Relaxed structures from a DFT study of these cases:
- bis(ethylbenzene)molybdenum adsorbed on a full inhibitor layer of butylphosphonic acid (bound by BuPO3H2 + OH* → PC4H10O3* + H2O; 3.4 per nm²) on amorphous SiO2 with 4.1 OH per nm²
- the reaction O-H* + Mo(PhEt)2 → O-Mo(PhEt)(PhEt·H)* (Mo(PhEt)2 = bis(ethylbenzene)molybdenum) at a full inhibitor layer of butylphosphonic acid (bound by BuPO3H2 + OH* → PC4H10O3* + H2O; 3.4 per nm²) on amorphous SiO2 with 4.1 OH per nm²
- the reaction [C4H10O3P]* + Mo(PhEt)2 → [C4H10O3P]Mo(PhEt)* + PhEt (Mo(PhEt)2 = bis(ethylbenzene)molybdenum) at a full inhibitor layer of butylphosphonic acid (bound by BuPO3H2 + OH* → PC4H10O3* + H2O; 3.4 per nm²) on amorphous SiO2 with 4.1 OH per nm²
- bis(ethylbenzene)molybdenum adsorbed on a full inhibitor layer of butylphosphonic acid (bound by BuPO3H2 + OH* → PC4H10O3* + H2O; 3.4 per nm²), less one molecule per cell, on amorphous SiO2 with 4.1 OH per nm²
- the reaction O-H* + Mo(PhEt)2 → O-Mo(PhEt)(PhEt·H)* (Mo(PhEt)2 = bis(ethylbenzene)molybdenum) at a full inhibitor layer of butylphosphonic acid (bound by BuPO3H2 + OH* → PC4H10O3* + H2O; 3.4 per nm²), less one molecule per cell, on amorphous SiO2 with 4.1 OH per nm²
- the reaction [C4H10O3P]* + Mo(PhEt)2 → [C4H10O3P]Mo(PhEt)* + PhEt (Mo(PhEt)2 = bis(ethylbenzene)molybdenum) at a full inhibitor layer of butylphosphonic acid (bound by BuPO3H2 + OH* → PC4H10O3* + H2O; 3.4 per nm²), less one molecule per cell, on amorphous SiO2 with 4.1 OH per nm²

They can include metastable forms and reference structures, such as a clean host or a free molecule. Learned potentials proposed many of the starting structures, and made any amorphous part.

A slab (C32H68MoO68P4Si29), relaxed in r2SCAN+rVV10 with the first 34 atoms held:
202
Lattice="12.0481 0 0 -0.1842 12.0409 0 0 0 32.5" pbc="T T F"
H 6.495 8.504 6
H 1.397 2.37 6.221
H 5.891 4.253 6.189
H 11.44 11.547 6.236
O 0.269 11.591 6.618
O 0.771 2.226 6.933
O 8.161 3.645 7.092
H 10.633 4.226 7.212
Si 6.606 3.958 7.436
Si 6.571 8.685 7.449
Si 0.771 0.764 7.654
O 7.192 10.182 7.744
H 2.94 4.14 7.884
Si 9.444 3.98 8.027
O 5.941 2.668 8.148
O 7.549 7.546 8.092
O 5.076 8.57 8.086
O 2.237 0.405 8.21
O 6.488 5.182 8.481
O 9.145 0.083 8.704
O 11.695 0.874 8.784
O 9.067 5.368 8.81
O 3.884 10.753 8.875
O 9.703 2.679 8.951
Si 7.654 6.183 8.968
Si 7.948 10.878 9.001
Si 3.326 0.06 9.347
Si 10.2 1.178 9.301
Si 4.285 9.267 9.312
O 8.806 9.659 9.647
O 2.968 8.441 9.835
O 6.863 11.426 10.101
O 5.329 9.28 10.562
O 2.308 11.819 10.685
Si 3.004 4.301 9.328
O 3.001 5.895 9.463
O 4.469 1.166 9.66
Si 5.352 2.521 9.66
O 4.373 3.751 9.985
O 1.796 3.596 10.148
O 7.319 6.456 10.52
Si 2.852 7.024 10.577
O 6.519 2.645 10.793
O 10.331 1.102 10.902
Si 9.185 9.481 11.219
O 1.412 6.804 11.291
O 11.721 3.286 11.532
O 10.668 10.023 11.481
O 4.138 7.03 11.577
Si 1.29 3.317 11.665
O 9.01 7.973 11.744
Si 7.086 11.49 11.71
O 9.026 3.176 11.781
Si 10.448 2.375 11.911
Si 4.982 8.388 11.918
O 7.926 0.873 12.047
Si 7.591 2.444 11.987
Si 7.683 7.062 11.967
Si 2.003 0.296 12.132
O 8.168 10.369 12.107
O 1.959 1.928 12.209
O 0.311 11.834 12.331
O 6.417 7.939 12.52
O 1.681 4.577 12.638
Si 1.161 6.118 12.744
O 5.849 11.32 12.736
Si 11.433 10.606 12.773
O 3.995 9.247 12.868
O 8.042 5.907 13.02
O 11.682 6.158 13.311
O 0.287 9.366 13.278
O 2.73 11.605 13.26
O 10.764 1.814 13.381
O 7.033 2.79 13.489
O 1.92 7.163 13.75
H 5.771 4.254 13.832
O 10.394 11.226 13.882
Si 3.363 10.275 13.953
O 5.345 5.099 14.063
Si 1.134 8.48 14.338
Si 10.293 0.706 14.435
Si 5.935 11.301 14.396
Si 8.541 5.628 14.534
O 9.196 4.165 14.608
H 7.984 10.385 14.583
O 8.733 0.964 14.725
Si 7.389 1.863 14.817
O 6.201 0.782 14.915
Si 11.284 6.506 14.866
O 2.278 9.482 14.879
O 7.089 10.307 14.923
O 4.539 10.721 14.946
O 9.687 6.716 14.969
H 4.026 7.201 15.009
H 5.634 7.932 15.07
O 0.016 7.868 15.346
H 9.546 3.957 15.529
P 5.685 5.618 15.522
O 7.266 5.844 15.542
C 4.955 7.247 15.585
O 11.155 0.942 15.782
O 11.87 5.303 15.786
H 0.31 10.844 15.99
O 7.395 2.799 16.134
O 5.246 4.732 16.618
H 2.599 11.667 16.605
O 10.128 3.929 16.997
C 4.685 7.711 17.025
H 4.63 8.803 17.023
C -0.018 10.845 17.034
P 11.485 4.528 17.125
H 2.543 7.562 17.089
P 11.22 0.295 17.243
H 11.356 9.994 17.155
H 5.155 3.195 17.316
O 0.596 3.52 17.305
H 3.374 6.054 17.449
H 10.436 7.256 17.404
C 3.403 7.133 17.621
O 9.615 11.807 17.574
O 5.499 2.345 17.7
P 7.067 2.405 17.658
H 0.282 2.601 17.65
H 5.535 7.45 17.665
C 2.311 11.731 17.66
H 9.007 0.388 17.755
H 2.11 0.701 17.812
H 1.614 9.706 17.802
C 1.209 10.715 17.941
O 7.679 1.105 18.024
H 7.396 4.705 18.069
O 11.792 1.307 18.166
H 4.488 0.21 18.344
H 0.579 6.197 18.313
C 11.629 5.756 18.42
C 10.543 6.835 18.408
H 3.97 10.52 18.354
C 3.534 11.505 18.537
C 7.584 3.797 18.647
H 9.58 6.375 18.651
H 8.663 3.709 18.779
H 0.907 10.78 18.991
C 3.29 7.417 19.114
H 11.792 8.441 19.108
H 10.07 8.751 19.242
H 3.323 8.488 19.324
H 11.625 5.211 19.368
C 10.834 7.98 19.379
H 2.712 2.342 19.505
H 2.36 7.025 19.533
H 3.268 11.557 19.597
H 10.872 3.018 19.72
H 4.115 6.948 19.655
H 5.785 3.969 19.833
C 6.86 3.845 19.995
H 1.242 0.76 20.095
H 1.455 3.42 20.11
H 3.15 3.938 20.094
H 9.227 1.241 20.248
C 2.484 3.089 20.267
H 7.25 5.931 20.338
H 6.992 2.896 20.524
C 10.514 2.918 20.737
C 10.868 7.551 20.84
H 11.533 11.022 20.831
C 7.382 4.98 20.869
C 9.588 1.89 21.037
H 8.459 4.848 21.018
H 11.7 6.875 21.046
H 9.944 7.033 21.113
C 1.059 0.622 21.152
H 10.981 8.413 21.5
H 11.736 4.528 21.553
C -0.038 11.659 21.569
C 2.666 2.542 21.678
H 3.675 2.119 21.772
C 11.005 3.755 21.773
C 1.667 1.491 22.094
H 5.602 5.156 22.098
C 6.682 5.034 22.219
Mo 11.434 1.606 22.33
C 9.164 1.699 22.376
H 2.613 3.361 22.402
H 8.472 0.9 22.615
H 6.854 4.111 22.777
H 7.046 5.864 22.826
C 11.707 11.499 22.945
C 10.581 3.579 23.119
H 11.009 10.735 23.265
C 9.654 2.544 23.406
H 10.015 6.267 23.449
C 1.341 1.328 23.469
C 0.447 0.315 23.895
H 0.005 4.873 23.952
H 1.791 1.99 24.201
C 11.05 4.512 24.199
H 9.332 2.39 24.431
C 10.099 5.697 24.376
H 9.098 5.352 24.644
H 0.216 0.205 24.948
H 11.135 3.96 25.139
H 10.448 6.372 25.16

A slab (C16H48O68P4Si29), relaxed in r2SCAN+rVV10 with the first 34 atoms held:
165
Lattice="12.0481 0 0 -0.1842 12.0409 0 0 0 30" pbc="T T F"
H 6.495 8.504 6
H 1.397 2.37 6.221
H 5.891 4.253 6.189
H 11.44 11.547 6.236
O 0.269 11.591 6.618
O 0.771 2.226 6.933
O 8.161 3.645 7.092
H 10.633 4.226 7.212
Si 6.606 3.958 7.436
Si 6.571 8.685 7.449
Si 0.771 0.764 7.654
O 7.192 10.182 7.744
H 2.94 4.14 7.884
Si 9.444 3.98 8.027
O 5.941 2.668 8.148
O 7.549 7.546 8.092
O 5.076 8.57 8.086
O 2.237 0.405 8.21
O 6.488 5.182 8.481
O 9.145 0.083 8.704
O 11.695 0.874 8.784
O 9.067 5.368 8.81
O 3.884 10.753 8.875
O 9.703 2.679 8.951
Si 7.654 6.183 8.968
Si 7.948 10.878 9.001
Si 3.326 0.06 9.346
Si 10.2 1.178 9.301
Si 4.285 9.267 9.312
O 8.806 9.659 9.647
O 2.968 8.441 9.835
O 6.863 11.426 10.101
O 5.329 9.28 10.562
O 2.308 11.819 10.685
Si 3 4.298 9.329
O 2.99 5.892 9.466
O 4.47 1.166 9.661
Si 5.352 2.522 9.658
O 4.372 3.751 9.986
O 1.794 3.587 10.147
O 7.324 6.453 10.522
Si 2.85 7.024 10.579
O 6.529 2.649 10.779
O 10.335 1.102 10.905
Si 9.191 9.486 11.218
O 1.413 6.802 11.302
O 11.727 3.282 11.549
O 10.673 10.026 11.485
O 4.141 7.026 11.571
Si 1.296 3.311 11.668
O 9.018 7.976 11.739
Si 7.088 11.49 11.709
O 9.034 3.169 11.792
Si 10.455 2.366 11.926
Si 4.985 8.385 11.914
Si 7.59 2.448 11.982
Si 7.692 7.067 11.965
Si 2.005 0.289 12.135
O 7.92 0.876 12.051
O 8.172 10.373 12.104
O 1.961 1.921 12.212
O 0.317 11.82 12.351
O 6.423 7.94 12.514
O 1.705 4.57 12.635
O 5.85 11.313 12.731
Si 1.179 6.109 12.756
Si 11.424 10.603 12.789
O 3.994 9.241 12.863
O 8.064 5.922 13.024
O 0.255 9.353 13.313
O 2.743 11.604 13.256
O 10.778 1.803 13.397
O 11.71 6.123 13.352
O 7.01 2.808 13.471
H 5.741 4.337 13.821
O 1.934 7.166 13.752
Si 3.368 10.272 13.948
O 10.37 11.229 13.883
O 5.348 5.2 14.044
Si 1.137 8.472 14.348
Si 5.936 11.308 14.391
Si 10.279 0.706 14.453
Si 8.561 5.625 14.535
O 9.182 4.147 14.599
O 8.72 1.009 14.727
H 8.006 10.447 14.654
Si 7.363 1.89 14.802
O 6.188 0.793 14.896
Si 11.315 6.477 14.906
O 2.278 9.483 14.872
O 7.095 10.328 14.932
O 4.547 10.713 14.939
O 9.719 6.687 14.999
H 4.112 7.384 15.024
H 5.762 8.021 14.993
O 0.048 7.84 15.378
H 9.526 3.948 15.528
P 5.7 5.72 15.499
O 7.287 5.855 15.543
C 5.07 7.386 15.552
O 11.115 0.882 15.828
O 11.893 5.281 15.846
O 7.317 2.833 16.115
H 2.008 11.648 16.177
H 11.74 10.437 16.276
O 5.193 4.878 16.601
O 10.06 3.963 16.988
C 4.901 7.882 16.997
H 4.981 8.972 16.995
P 11.452 4.467 17.144
H 2.763 7.982 17.092
P 10.962 0.293 17.315
H 4.276 0.366 17.337
O 0.493 3.378 17.284
H 5.07 3.396 17.251
C 11.694 10.785 17.312
C 1.995 11.839 17.255
H 1.811 0.82 17.38
H 3.42 6.392 17.466
O 9.31 11.869 17.47
O 5.353 2.523 17.644
P 6.916 2.47 17.628
H 10.604 7.256 17.57
C 3.573 7.464 17.622
H 5.728 7.518 17.617
H 8.705 0.449 17.705
H 0.103 2.513 17.694
H 3.782 10.71 17.704
H 11.072 10.066 17.85
C 3.399 11.725 17.825
H 1.48 9.854 17.884
C 1.042 10.859 17.928
O 7.426 1.134 18.02
H 7.415 4.741 18.017
O 11.469 1.314 18.268
C 11.647 5.607 18.51
H 0.626 5.987 18.459
C 10.633 6.751 18.54
C 7.529 3.829 18.608
H 8.6 3.663 18.737
H 9.633 6.337 18.701
H 3.399 11.961 18.892
H 0.954 11.113 18.989
C 3.51 7.783 19.109
H 3.687 8.845 19.297
H 11.583 4.998 19.416
H 11.916 8.255 19.388
H 2.538 7.528 19.536
H 10.201 8.59 19.55
C 10.948 7.793 19.615
H 4.27 7.218 19.655
H 5.745 4.142 19.785
C 6.811 3.961 19.951
H 7.348 6.026 20.2
H 6.885 3.023 20.511
C 7.397 5.097 20.781
H 8.461 4.9 20.954
C 10.966 7.237 21.033
H 11.765 6.508 21.174
H 10.019 6.746 21.271
H 11.12 8.034 21.761
H 5.625 5.512 21.957
C 6.681 5.283 22.111
H 6.737 4.375 22.715
H 7.118 6.097 22.692
